Crystal record: Y2Co2O5 (P42/m)

Y2Co2O5 was built from La2Ni2O5 (P42/m; itself a constructed crystal) by replacing La by Y, then replacing Ni by Co.

Method
The geometry is from r2SCAN (our DFT code, 500 eV cutoff) under symmetry constraints. Single-point runs followed with the hybrid HSE06 (VASP) and AM05+U (VASP; U = 3.32 eV on Co d, U = 6.4 eV on Ni d). Values from PBEsol (our DFT code) follow a separate relaxation.

Computing times, on virtual CPUs of a shared AMD EPYC server
Method | k-points | One run
r2SCAN (our DFT code) | 5×5×6 | 2.3 min on 1 CPU
r2SCAN (VASP) | 5×5×6 | not given
PBEsol (our DFT code) | 5×5×6 | 83 s on 1 CPU
AM05+U (VASP) | 5×5×6 | not given
r2SCAN+rVV10 (our DFT code) | 5×5×6 | 49 s on 2 CPUs
HSE06 (VASP) | 3×3×3 | not given
One run is the wall time to compute the 18-atom cell from scratch, at fixed geometry with those k-points, plus any analysis of its bands, orbitals and charges, which differs between methods.

The density of states is a broadened average over interpolated bands, and can be 20% or more from the value at the Fermi level itself. Bulk Y2Co2O5 was computed with parallel spins. At its relaxed geometry under PBEsol, one antiparallel start ends within 15 meV per magnetic atom, so the true order is left open.

Properties
Property | r2SCAN | HSE06 | PBEsol | AM05+U
Band gap (eV) | 0.06 | 0.76 | 0.00 | 0.00
Formation energy (eV/atom) | −2.563 | n/a | −2.387 | n/a
Spin moment per atom (μB) | 0.22 | 0.22 | 0.22 | 0.44
Volume per atom (Å³) | 11.46 | n/a | 11.21 | n/a
Density of states within 0.4 eV of E_F (states/eV per atom) | n/a | n/a | 0.51 | 0.20

The r2SCAN gap is so narrow that the bands may be crossed or inverted. The machine-learned potential MACE-MPA-0 disagrees on the volume per atom, giving 12.44 Å³. The hybrid HSE06 in our DFT code has no result, as its electronic state failed the program's own checks. The hybrid HSEsol in our DFT code has no result, as its electronic state failed the program's own checks.

Stability
At 0 K, the machine-learned potential MACE-MPA-0 finds no imaginary vibration in a supercell of 36 atoms.

Structure
The crystal is tetragonal, P42/m (No. 84), with a = 6.229 Å, c = 5.319 Å. Its sites are O 2e (0, 0, 1/4), 8k (0.407, 0.208, 0.258); Co 4j (0.583, 0.330, 0); Y 4j (0.108, 0.264, 0).